Relaxed structures: P42/m La2Pd2O5(110) on Pnma YScO3(110)

1 cell of La2Pd2O5(110) on 1 of YScO3(110), with [001] along [001]; the film is strained by +3.1% and −3.5% in the plane and +0.5% along its normal. The learned potential PET-MAD placed the film on the substrate, for up to three pairs of terminations. DFT then relaxed up to 6 Å on each side of the interface, with the rest of the substrate held and the rest of the film rigid, and the same atoms of each slab alone.

The interface (20 La, 98 O, 20 Pd, 16 Sc and 16 Y atoms), relaxed in r2SCAN+rVV10:
170
Lattice="5.4169 0 0 0 9.7409 0 0 0 56" pbc="T T F"
Y 5.351 0.507 6.81
O 0.87 8.279 6.898
O 3.27 0.289 6.977
O 4.695 2.626 7.311
Sc 2.883 2.087 7.978
Sc 0.089 6.872 8.008
O 1.099 0.922 8.567
Y 2.494 8.783 8.685
O 2.053 3.748 8.764
O 4.571 5.413 9.091
O 1.664 6.723 9.143
O 4.662 8.279 9.204
Y 5.416 3.352 9.296
O 3.737 1.365 9.635
Sc 2.766 5.18 10.065
Sc 0 0.304 10.282
O 1.646 8.969 10.784
O 0.691 2.084 11.108
Y 0.113 6.918 11.068
O 3.753 3.736 11.286
O 1.099 4.944 11.396
O 3.413 6.603 11.592
Y 2.809 1.744 11.657
O 4.366 9.477 11.929
Sc 0 3.511 12.486
Sc 2.708 8.382 12.486
O 1.025 7.305 13.066
Y 2.606 5.322 13.348
O 2.006 0.429 13.379
O 4.392 2.051 13.596
O 1.683 3.296 13.69
Y 5.314 0.025 13.938
O 4.715 4.917 13.907
O 3.734 7.782 14.22
Sc 2.708 1.835 14.8
Sc 0 6.705 14.8
O 1.683 5.629 15.38
Y 0.102 3.646 15.662
O 0.702 8.494 15.693
O 3.734 0.374 15.91
O 1.025 1.619 16.004
O 3.41 3.241 16.221
Y 2.811 8.089 16.252
O 4.392 6.106 16.534
Sc 0 0.159 17.114
Sc 2.708 5.029 17.114
O 1.025 3.952 17.694
Y 2.606 1.969 17.976
O 2.006 6.817 18.007
O 4.392 8.439 18.224
O 1.683 9.684 18.318
O 4.715 1.565 18.535
Y 5.314 6.413 18.565
O 3.734 4.43 18.848
Sc 0 3.353 19.428
Sc 2.708 8.223 19.428
O 1.632 2.23 19.981
Y 0.123 0.26 20.204
O 0.691 5.144 20.391
O 3.798 6.856 20.646
O 1.067 7.982 20.684
O 3.404 9.703 20.694
Y 2.843 4.83 20.944
O 4.32 2.778 21.103
Sc 2.697 1.702 21.68
Sc 0.077 6.46 22.012
O 1.019 0.597 22.212
Y 2.728 8.442 22.363
O 1.929 3.429 22.636
O 4.341 4.925 22.886
O 1.918 6.33 22.959
Y 5.223 2.851 23.145
O 3.857 0.929 23.276
O 4.652 7.905 23.352
Sc 0.141 9.687 23.881
Sc 2.758 4.486 24.123
O 1.994 9.081 24.418
O 0.719 1.736 24.895
O 3.656 2.976 24.974
La 2.92 7.209 25.256
Y 2.695 1.131 25.689
O 1.538 5.184 25.799
O 4.24 5.309 25.946
Pd 0.209 6.658 26.467
La 0.025 3.212 26.824
O 4.296 8.145 26.901
O 1.54 8.116 26.966
Pd 2.85 4.847 27.355
O 4.134 1.384 27.507
O 1.49 1.469 27.599
Pd 2.905 7.618 28.33
La 0.154 9.482 28.45
O 1.494 4.274 28.71
O 4.173 4.314 28.76
Pd 0.165 5.751 29.139
La 2.838 2.166 29.409
O 1.495 7.189 29.68
O 4.295 7.203 29.7
O 1.483 0.39 30.559
O 4.241 0.398 30.554
La 2.868 5.414 30.745
Pd 0.157 1.817 31.107
O 1.542 3.261 31.492
O 4.187 3.262 31.491
La 0.154 8.022 31.706
Pd 2.864 9.719 32.006
O 1.505 6.23 32.466
O 4.223 6.232 32.465
Pd 2.865 2.744 32.923
La 0.156 4.441 33.219
O 1.541 9.196 33.435
O 4.186 9.198 33.435
Pd 0.156 0.901 33.819
La 2.864 7.019 34.227
O 1.474 2.342 34.355
O 4.255 2.342 34.355
O 1.472 5.244 35.322
O 4.256 5.245 35.321
La 2.864 0.573 35.451
Pd 0.157 6.688 35.854
O 1.542 8.132 36.24
O 4.187 8.133 36.239
La 0.154 3.152 36.453
Pd 2.864 4.848 36.754
O 1.505 1.36 37.214
O 4.223 1.361 37.213
Pd 2.865 7.614 37.671
La 0.156 9.311 37.966
O 1.541 4.325 38.183
O 4.186 4.327 38.182
Pd 0.156 5.771 38.566
La 2.864 2.148 38.974
O 1.474 7.212 39.103
O 4.255 7.213 39.103
O 1.472 0.373 40.069
O 4.256 0.374 40.068
La 2.864 5.444 40.198
Pd 0.157 1.817 40.602
O 1.542 3.261 40.987
O 4.187 3.262 40.986
La 0.154 8.022 41.2
Pd 2.864 9.719 41.501
O 1.505 6.23 41.961
O 4.223 6.232 41.96
Pd 2.865 2.744 42.418
La 0.156 4.441 42.714
O 1.541 9.196 42.93
O 4.186 9.198 42.93
Pd 0.156 0.901 43.313
La 2.863 7.062 43.687
O 1.468 2.353 43.84
O 4.261 2.35 43.841
O 1.481 5.243 44.788
O 4.245 5.24 44.787
La 2.862 0.619 44.991
Pd 0.154 6.671 45.309
O 1.524 8.134 45.685
O 4.2 8.134 45.685
La 0.154 2.988 46.049
Pd 2.862 4.885 46.186
O 1.467 1.25 46.679
O 4.253 1.253 46.685
Pd 2.86 7.659 47.096
La 0.15 9.328 47.37
O 1.515 4.474 47.671
O 4.206 4.47 47.672
Pd 0.151 5.912 48.072
O 1.523 7.296 48.591
O 4.196 7.296 48.592
La 2.857 5.518 49.194

The strained slab of P42/m La2Pd2O5(110) alone (20 La, 50 O and 20 Pd atoms), relaxed in r2SCAN+rVV10:
90
Lattice="5.4169 0 0 0 9.7409 0 0 0 38.4" pbc="T T F"
La 2.872 6.975 7.216
O 1.537 5.192 7.832
O 4.207 5.191 7.832
Pd 0.164 6.561 8.377
O 1.528 8.002 8.749
O 4.216 8.002 8.749
La 0.164 3.162 9.051
Pd 2.872 4.813 9.321
O 1.479 1.483 9.72
O 4.266 1.483 9.72
Pd 2.872 7.578 10.228
La 0.164 9.483 10.363
O 1.532 4.328 10.731
O 4.212 4.328 10.73
Pd 0.164 5.795 11.1
La 2.873 2.116 11.439
O 1.487 7.219 11.627
O 4.257 7.219 11.627
O 1.476 0.369 12.559
O 4.27 0.37 12.56
La 2.872 5.414 12.733
Pd 0.165 1.822 13.095
O 1.55 3.267 13.481
O 4.195 3.268 13.48
La 0.162 8.027 13.694
Pd 2.872 9.724 13.995
O 1.513 6.235 14.455
O 4.231 6.237 14.454
Pd 2.873 2.749 14.912
La 0.164 4.446 15.207
O 1.549 9.201 15.424
O 4.194 9.203 15.423
Pd 0.164 0.906 15.807
La 2.872 7.024 16.215
O 1.482 2.347 16.344
O 4.263 2.348 16.344
O 1.48 5.249 17.31
O 4.264 5.25 17.309
La 2.872 0.578 17.439
Pd 0.165 6.693 17.843
O 1.55 8.137 18.228
O 4.195 8.138 18.227
La 0.162 3.157 18.441
Pd 2.872 4.853 18.742
O 1.513 1.365 19.202
O 4.231 1.366 19.201
Pd 2.873 7.62 19.659
La 0.164 9.316 19.955
O 1.549 4.33 20.171
O 4.194 4.332 20.171
Pd 0.164 5.776 20.555
La 2.872 2.154 20.962
O 1.482 7.217 21.091
O 4.263 7.218 21.091
O 1.48 0.378 22.058
O 4.264 0.379 22.057
La 2.872 5.449 22.186
Pd 0.165 1.822 22.59
O 1.55 3.267 22.976
O 4.195 3.268 22.974
La 0.162 8.027 23.189
Pd 2.872 9.724 23.489
O 1.513 6.235 23.949
O 4.231 6.237 23.948
Pd 2.873 2.749 24.406
La 0.164 4.446 24.702
O 1.549 9.201 24.918
O 4.194 9.203 24.918
Pd 0.164 0.906 25.302
La 2.871 7.067 25.675
O 1.476 2.358 25.828
O 4.269 2.355 25.829
O 1.489 5.249 26.776
O 4.253 5.245 26.776
La 2.87 0.624 26.979
Pd 0.162 6.676 27.297
O 1.532 8.139 27.674
O 4.208 8.139 27.673
La 0.162 2.993 28.037
Pd 2.87 4.89 28.174
O 1.475 1.255 28.668
O 4.261 1.258 28.673
Pd 2.868 7.664 29.084
La 0.158 9.333 29.358
O 1.523 4.479 29.659
O 4.214 4.475 29.66
Pd 0.159 5.917 30.061
O 1.531 7.302 30.579
O 4.204 7.301 30.58
La 2.865 5.523 31.182

The interface (20 La, 98 O, 20 Pd, 16 Sc and 16 Y atoms), relaxed in r2SCAN+rVV10:
170
Lattice="5.4169 0 0 0 9.7409 0 0 0 56" pbc="T T F"
O 0.704 5.636 6.819
Y 2.659 5.24 7.385
O 3.444 7.277 7.351
O 3.901 3.228 7.53
Sc 5.254 6.801 8.069
Sc 2.573 2.067 8.348
O 1.339 0.5 8.569
O 1.793 3.787 9.039
Y 2.679 8.495 9.05
O 4.268 5.472 9.302
O 1.553 6.61 9.404
Y 5.088 3.46 9.464
O 4.783 8.318 9.565
O 3.813 1.438 9.772
Sc 0.12 0.326 10.327
Sc 2.597 5.182 10.502
O 1.699 8.982 11.062
O 0.749 2.133 11.218
Y 0.076 7.031 11.296
O 3.719 3.709 11.508
O 1.009 5.007 11.738
O 3.377 6.596 11.845
Y 2.847 1.656 11.879
O 4.395 9.485 12.129
Sc 0 3.511 12.737
Sc 2.708 8.382 12.737
O 1.025 7.305 13.317
O 2.006 0.429 13.63
Y 2.606 5.322 13.599
O 4.392 2.051 13.847
O 1.683 3.296 13.941
Y 5.314 0.025 14.189
O 4.715 4.917 14.158
O 3.734 7.782 14.471
Sc 2.708 1.835 15.051
Sc 0 6.705 15.051
O 1.683 5.629 15.631
Y 0.102 3.646 15.913
O 0.702 8.494 15.944
O 3.734 0.374 16.161
O 1.025 1.619 16.255
O 3.41 3.241 16.472
Y 2.811 8.089 16.503
O 4.392 6.106 16.785
Sc 0 0.159 17.365
Sc 2.708 5.029 17.365
O 1.025 3.952 17.945
Y 2.606 1.969 18.227
O 2.006 6.817 18.258
O 4.392 8.439 18.475
O 1.683 9.684 18.569
O 4.715 1.565 18.786
Y 5.314 6.413 18.817
O 3.734 4.43 19.099
Sc 0 3.353 19.679
Sc 2.708 8.223 19.679
O 1.647 2.24 20.268
Y 0.07 0.294 20.483
O 0.726 5.105 20.646
O 3.804 6.815 20.825
O 1.053 8.017 20.874
O 3.389 9.609 21.122
Y 2.905 4.695 21.158
O 4.237 2.832 21.34
Sc 0.152 6.566 22.017
Sc 2.585 1.526 22.104
O 0.568 1.044 22.424
Y 2.966 8.127 22.803
O 2.179 3.364 22.94
O 4.342 5.256 23.088
Y 0.002 3.21 23.226
O 1.752 6.32 23.267
O 5.021 8.073 23.547
O 2.436 0.164 23.782
Sc 0.476 0.139 24.275
Sc 2.577 4.77 24.334
O 4.966 1.795 24.706
Y 5.226 6.431 25.219
O 0.905 4.458 25.27
O 3.762 4.838 25.858
O 1.159 7.614 26.476
O 3.837 7.631 26.546
La 5.106 2.855 26.853
Pd 2.488 9.104 26.995
O 1.107 0.819 27.413
O 3.775 0.841 27.532
La 2.507 5.638 27.779
Pd 5.212 7.322 27.999
O 1.114 3.811 28.439
O 3.795 3.784 28.558
Pd 5.183 0.294 28.856
La 2.436 1.972 29.246
O 3.89 6.787 29.439
O 1.098 6.796 29.461
Pd 2.494 8.238 29.811
La 5.192 4.579 30.253
O 1.16 9.661 30.317
O 3.817 9.672 30.331
O 1.163 2.806 31.332
O 3.802 2.8 31.341
La 5.197 7.892 31.448
Pd 2.488 4.248 31.859
O 1.101 5.694 32.243
O 3.873 5.692 32.245
La 2.485 0.712 32.458
Pd 5.195 2.409 32.758
O 1.137 8.663 33.217
O 3.836 8.661 33.218
Pd 5.196 5.175 33.675
La 2.487 6.872 33.971
O 1.1 1.888 34.187
O 3.872 1.886 34.187
Pd 2.487 3.332 34.571
La 5.195 9.45 34.979
O 1.169 4.774 35.108
O 3.805 4.773 35.108
O 1.17 7.676 36.073
O 3.803 7.675 36.074
La 5.195 3.004 36.203
Pd 2.488 9.119 36.606
O 1.101 0.823 36.991
O 3.873 0.822 36.992
La 2.485 5.583 37.205
Pd 5.195 7.279 37.506
O 1.137 3.792 37.965
O 3.836 3.791 37.966
Pd 5.196 0.304 38.423
La 2.487 2.001 38.718
O 1.1 6.758 38.934
O 3.872 6.757 38.935
Pd 2.487 8.202 39.318
La 5.195 4.579 39.726
O 1.169 9.644 39.855
O 3.805 9.643 39.855
O 1.17 2.805 40.82
O 3.803 2.804 40.822
La 5.195 7.875 40.95
Pd 2.488 4.248 41.354
O 1.101 5.694 41.738
O 3.873 5.692 41.739
La 2.485 0.712 41.952
Pd 5.195 2.409 42.253
O 1.137 8.663 42.712
O 3.836 8.661 42.713
Pd 5.196 5.175 43.17
La 2.487 6.872 43.466
O 1.1 1.888 43.682
O 3.872 1.886 43.682
Pd 2.487 3.332 44.066
La 5.194 9.469 44.438
O 1.15 4.746 44.617
O 3.822 4.75 44.615
O 1.165 7.661 45.529
O 3.804 7.664 45.53
La 5.193 2.98 45.756
Pd 2.483 9.125 46.001
O 1.122 0.856 46.401
O 3.844 0.857 46.4
La 2.482 5.556 46.631
Pd 5.191 7.268 46.944
O 1.119 3.828 47.674
O 3.852 3.825 47.671
Pd 5.191 0.256 47.831
La 2.482 1.706 48.209
O 1.146 6.728 48.341
O 3.817 6.731 48.343
Pd 2.48 8.262 48.754
La 5.19 5.038 49.022
O 1.181 9.701 49.18
O 3.78 9.7 49.177

The strained slab of P42/m La2Pd2O5(110) alone (20 La, 50 O and 20 Pd atoms), relaxed in r2SCAN+rVV10:
90
Lattice="5.4169 0 0 0 9.7409 0 0 0 35.84" pbc="T T F"
O 1.205 7.624 6.708
O 3.784 7.625 6.708
La 5.203 2.615 6.862
Pd 2.495 9.098 7.107
O 1.152 0.893 7.523
O 3.838 0.893 7.522
La 2.495 5.906 7.697
Pd 5.203 7.341 8.061
O 1.13 3.783 8.231
O 3.86 3.783 8.232
Pd 5.203 0.342 8.916
La 2.495 2.029 9.227
O 1.133 6.757 9.495
O 3.857 6.757 9.496
Pd 2.495 8.238 9.867
La 5.204 4.622 10.116
O 1.174 9.699 10.348
O 3.815 9.699 10.348
O 3.83 2.85 11.263
O 1.161 2.85 11.263
La 5.203 7.895 11.424
Pd 2.496 4.268 11.812
O 1.109 5.713 12.196
O 3.881 5.712 12.197
La 2.493 0.732 12.411
Pd 5.203 2.428 12.711
O 1.145 8.682 13.17
O 3.845 8.681 13.171
Pd 5.204 5.194 13.628
La 2.495 6.891 13.924
O 1.108 1.907 14.14
O 3.88 1.905 14.14
Pd 2.495 3.351 14.524
La 5.204 9.469 14.932
O 1.177 4.793 15.06
O 3.813 4.792 15.06
O 1.178 7.695 16.026
O 3.811 7.694 16.027
La 5.203 3.024 16.156
Pd 2.496 9.138 16.559
O 1.109 0.842 16.944
O 3.881 0.841 16.945
La 2.493 5.602 17.158
Pd 5.203 7.299 17.459
O 1.145 3.812 17.918
O 3.845 3.81 17.919
Pd 5.204 0.324 18.375
La 2.495 2.02 18.671
O 1.108 6.778 18.887
O 3.88 6.776 18.887
Pd 2.495 8.222 19.271
La 5.204 4.599 19.679
O 1.177 9.663 19.808
O 3.813 9.663 19.808
O 1.178 2.825 20.773
O 3.811 2.824 20.774
La 5.203 7.894 20.903
Pd 2.496 4.268 21.307
O 1.109 5.713 21.691
O 3.881 5.712 21.692
La 2.493 0.732 21.905
Pd 5.203 2.428 22.206
O 1.145 8.682 22.665
O 3.845 8.681 22.666
Pd 5.204 5.194 23.123
La 2.495 6.891 23.419
O 1.108 1.907 23.635
O 3.88 1.905 23.635
Pd 2.495 3.351 24.019
La 5.202 9.488 24.39
O 1.158 4.766 24.569
O 3.83 4.769 24.568
O 1.173 7.68 25.482
O 3.812 7.683 25.483
La 5.201 2.999 25.709
Pd 2.491 9.144 25.954
O 1.13 0.875 26.354
O 3.852 0.876 26.353
La 2.49 5.575 26.584
Pd 5.199 7.288 26.897
O 1.127 3.848 27.627
O 3.86 3.845 27.624
Pd 5.199 0.276 27.784
La 2.49 1.726 28.162
O 1.154 6.748 28.294
O 3.825 6.75 28.296
Pd 2.488 8.281 28.707
La 5.199 5.058 28.975
O 1.189 9.72 29.133
O 3.788 9.719 29.13

The interface (20 La, 98 O, 20 Pd, 16 Sc and 16 Y atoms), relaxed in r2SCAN+rVV10:
170
Lattice="5.4169 0 0 0 9.7409 0 0 0 56" pbc="T T F"
Y 5.351 0.507 6.678
O 3.27 0.289 6.845
O 0.87 8.279 6.765
O 4.695 2.626 7.178
Sc 2.883 2.087 7.845
Sc 0.089 6.872 7.875
O 1.099 0.922 8.434
O 2.053 3.748 8.631
Y 2.494 8.783 8.553
O 4.571 5.413 8.959
O 1.664 6.723 9.01
O 4.662 8.279 9.071
Y 5.416 3.352 9.163
O 3.737 1.365 9.502
Sc 2.766 5.18 9.932
Sc 0 0.304 10.149
O 1.646 8.969 10.651
Y 0.113 6.918 10.936
O 0.691 2.084 10.975
O 3.753 3.736 11.153
O 1.099 4.944 11.263
Y 2.809 1.744 11.524
O 3.413 6.603 11.459
O 4.366 9.477 11.796
Sc 0 3.511 12.353
Sc 2.708 8.382 12.353
O 1.025 7.305 12.933
O 2.006 0.429 13.246
Y 2.606 5.322 13.215
O 4.392 2.051 13.463
O 1.683 3.296 13.557
Y 5.314 0.025 13.805
O 4.715 4.917 13.774
O 3.734 7.782 14.087
Sc 2.708 1.835 14.667
Sc 0 6.705 14.667
O 1.683 5.629 15.247
Y 0.102 3.646 15.529
O 0.702 8.494 15.56
O 3.734 0.374 15.777
O 1.025 1.619 15.871
O 3.41 3.241 16.088
Y 2.811 8.089 16.119
O 4.392 6.106 16.401
Sc 0 0.159 16.981
Sc 2.708 5.029 16.981
O 1.025 3.952 17.561
Y 2.606 1.969 17.843
O 2.006 6.817 17.874
O 4.392 8.439 18.091
O 1.683 9.684 18.185
O 4.715 1.565 18.402
Y 5.314 6.413 18.433
O 3.734 4.43 18.715
Sc 0 3.353 19.295
Sc 2.708 8.223 19.295
O 1.638 2.263 19.859
Y 0.089 0.258 20.13
O 0.693 5.134 20.226
O 3.818 6.782 20.388
O 1.051 8.013 20.54
Y 2.819 4.813 20.67
O 3.381 9.652 20.698
O 4.306 2.762 20.91
Sc 2.713 1.679 21.534
Sc 0.014 6.606 21.773
O 0.928 0.751 22.157
O 2.054 3.493 22.487
Y 2.618 8.471 22.552
O 4.449 4.981 22.735
Y 5.364 2.923 22.842
O 1.847 6.373 22.767
O 4.707 8.08 23.037
O 3.724 1.2 23.289
Sc 2.75 4.879 23.706
Sc 0.032 0.043 23.925
O 1.845 9.22 24.453
O 0.457 1.998 24.705
Y 2.523 1.509 25.226
O 2.836 4.051 25.5
O 4.012 0.972 26.878
O 1.262 0.971 27.034
La 2.648 5.897 27.063
Pd 5.347 9.225 27.331
O 4.01 7.75 27.738
La 5.342 2.873 27.829
O 1.261 7.759 27.778
Pd 2.674 1.331 28.352
O 1.277 4.815 28.524
O 4.002 4.839 28.556
Pd 2.652 8.329 29.127
La 5.353 6.623 29.465
O 1.318 1.939 29.707
O 4.046 1.954 29.694
Pd 5.379 0.455 30.07
La 2.649 4.051 30.379
O 1.274 8.735 30.567
O 4.051 8.74 30.556
O 1.279 5.839 31.507
O 4.034 5.837 31.512
La 2.661 0.778 31.661
Pd 5.366 4.412 32.049
O 1.335 2.968 32.434
O 3.979 2.967 32.433
La 5.364 7.948 32.648
Pd 2.657 6.252 32.948
O 1.298 -0.001 33.408
O 4.016 9.739 33.407
Pd 2.658 3.486 33.865
La 5.365 1.789 34.161
O 1.334 6.775 34.377
O 3.979 6.773 34.377
Pd 5.365 5.329 34.761
La 2.657 8.952 35.168
O 1.267 3.888 35.297
O 4.047 3.887 35.297
O 1.265 0.986 36.264
O 4.048 0.985 36.263
La 2.657 5.656 36.392
Pd 5.366 9.283 36.796
O 1.335 7.839 37.182
O 3.979 7.838 37.181
La 5.364 3.078 37.395
Pd 2.657 1.381 37.695
O 1.298 4.87 38.155
O 4.016 4.869 38.154
Pd 2.658 8.356 38.612
La 5.365 6.66 38.908
O 1.334 1.904 39.124
O 3.979 1.902 39.124
Pd 5.365 0.459 39.508
La 2.657 4.081 39.916
O 1.267 8.758 40.045
O 4.047 8.758 40.045
O 1.265 5.856 41.011
O 4.048 5.855 41.01
La 2.657 0.786 41.14
Pd 5.366 4.412 41.543
O 1.335 2.968 41.929
O 3.979 2.967 41.928
La 5.364 7.948 42.142
Pd 2.657 6.252 42.443
O 1.298 -0.001 42.903
O 4.016 9.739 42.902
Pd 2.658 3.486 43.36
La 5.365 1.789 43.655
O 1.334 6.775 43.872
O 3.979 6.773 43.871
Pd 5.365 5.329 44.255
La 2.656 8.933 44.627
O 1.284 3.911 44.805
O 4.028 3.914 44.806
O 1.266 0.997 45.72
O 4.043 1 45.719
La 2.655 5.681 45.946
Pd 5.362 9.277 46.191
O 1.306 7.804 46.59
O 4 7.805 46.591
La 5.361 3.105 46.821
Pd 2.652 1.393 47.134
O 1.314 4.835 47.861
O 3.998 4.832 47.863
Pd 2.652 8.405 48.021
La 5.361 6.954 48.399
O 1.278 1.93 48.533
O 4.024 1.933 48.531
Pd 5.358 0.399 48.944
La 2.652 3.622 49.212
O 1.241 8.702 49.367
O 4.059 8.701 49.37
